Relaxed structures: Si0.03125Ge0.96875/Si0.125Ge0.875 on Si(110)

Each layer is strained to the substrate's lattice, and an alloy is one quasirandom cell.

A superlattice of the two layers (Ge118Si10), relaxed in r2SCAN:
128
Lattice="7.682 0 0 0 10.864 0 0 0 32.4666" pbc="T T T"
Si 0.004 0.019 1.014
Ge 3.838 0.027 1.021
Ge 1.922 4.051 1.014
Ge 5.76 4.054 1.017
Ge 0.003 5.459 1.021
Ge 3.838 5.464 1.017
Ge 1.896 9.502 1.014
Ge 5.786 9.505 1.016
Ge 7.681 1.311 3.021
Ge 1.915 2.734 3.047
Ge 1.917 8.179 3.048
Ge 3.842 1.336 3.056
Ge 5.767 2.738 3.05
Ge 3.842 6.773 3.053
Ge 7.681 6.768 3.056
Ge 5.765 8.183 3.051
Ge 0 0.03 5.089
Ge 3.841 0.026 5.092
Ge 1.915 4.044 5.088
Ge 5.767 4.044 5.092
Ge 0 5.459 5.091
Ge 3.841 5.454 5.091
Ge 1.919 9.484 5.088
Ge 5.763 9.485 5.091
Ge 3.841 1.336 7.127
Ge 1.914 2.735 7.129
Ge 5.768 2.735 7.131
Ge 0 6.768 7.127
Ge 3.841 6.773 7.129
Ge 1.917 8.181 7.129
Ge 5.765 8.18 7.13
Ge 0 1.31 7.156
Si 0 0.02 9.164
Ge 3.841 0.026 9.161
Ge 1.921 4.051 9.162
Ge 5.761 4.052 9.161
Ge 0 5.458 9.161
Ge 3.841 5.459 9.162
Ge 1.895 9.505 9.162
Ge 5.787 9.505 9.162
Ge 0 1.311 11.171
Ge 3.841 1.336 11.196
Ge 1.915 2.736 11.194
Ge 5.767 2.736 11.193
Ge 0 6.768 11.196
Ge 3.841 6.774 11.195
Ge 1.917 8.181 11.195
Ge 5.765 8.181 11.193
Ge 0 0.028 13.239
Ge 3.841 0.026 13.231
Ge 1.915 4.047 13.234
Ge 5.767 4.046 13.231
Ge 0 5.46 13.231
Ge 3.842 5.458 13.234
Ge 1.92 9.484 13.236
Ge 5.762 9.483 13.233
Ge 3.842 1.336 15.265
Ge 7.681 1.311 15.306
Ge 1.914 2.733 15.272
Ge 5.768 2.738 15.271
Ge 3.842 6.774 15.276
Ge 7.681 6.769 15.266
Ge 1.915 8.182 15.279
Ge 5.767 8.187 15.277
Si 0.005 0.044 17.332
Ge 3.837 0.026 17.298
Ge 1.917 4.041 17.308
Ge 5.765 4.047 17.306
Ge 3.837 5.45 17.304
Ge 0.004 5.457 17.298
Ge 1.89 9.51 17.311
Ge 5.793 9.516 17.309
Si 0.012 1.318 19.307
Ge 3.831 1.336 19.33
Ge 5.793 2.697 19.32
Ge 0.01 6.768 19.329
Ge 3.831 6.771 19.328
Ge 5.764 8.165 19.321
Ge 1.889 2.733 19.353
Ge 1.918 8.199 19.354
Ge 0.025 0.023 21.318
Si 1.911 4.044 21.345
Ge 5.771 4.035 21.339
Ge 0.025 5.43 21.344
Ge 3.816 5.42 21.342
Si 1.913 9.496 21.345
Ge 5.769 9.487 21.341
Ge 3.816 10.86 21.344
Ge 1.913 2.752 23.343
Ge 1.913 8.203 23.343
Ge 0.009 1.31 23.389
Ge 3.832 1.336 23.36
Ge 5.768 2.723 23.369
Ge 0.009 6.767 23.36
Ge 3.833 6.775 23.362
Ge 5.77 8.175 23.37
Si 0.008 0.042 25.416
Ge 3.834 0.026 25.391
Ge 1.918 4.041 25.393
Ge 5.764 4.049 25.395
Ge 0.007 5.458 25.391
Ge 3.834 5.454 25.393
Ge 1.89 9.506 25.395
Ge 5.792 9.515 25.396
Si 0.01 1.317 27.389
Ge 3.832 1.336 27.422
Ge 1.889 2.731 27.436
Ge 5.793 2.699 27.411
Ge 0.009 6.767 27.422
Ge 3.831 6.77 27.42
Ge 1.918 8.196 27.439
Ge 5.764 8.166 27.413
Ge 0.025 0.025 29.4
Si 1.91 4.041 29.43
Ge 5.771 4.033 29.433
Ge 0.025 5.429 29.438
Ge 3.816 5.415 29.432
Si 1.912 9.496 29.428
Ge 5.769 9.488 29.432
Ge 3.816 10.86 29.437
Ge 1.913 2.754 31.432
Ge 3.83 6.774 31.447
Ge 1.914 8.204 31.426
Ge 0.01 1.308 31.473
Ge 3.83 1.335 31.453
Ge 5.768 2.72 31.462
Ge 0.011 6.767 31.453
Ge 5.767 8.168 31.457
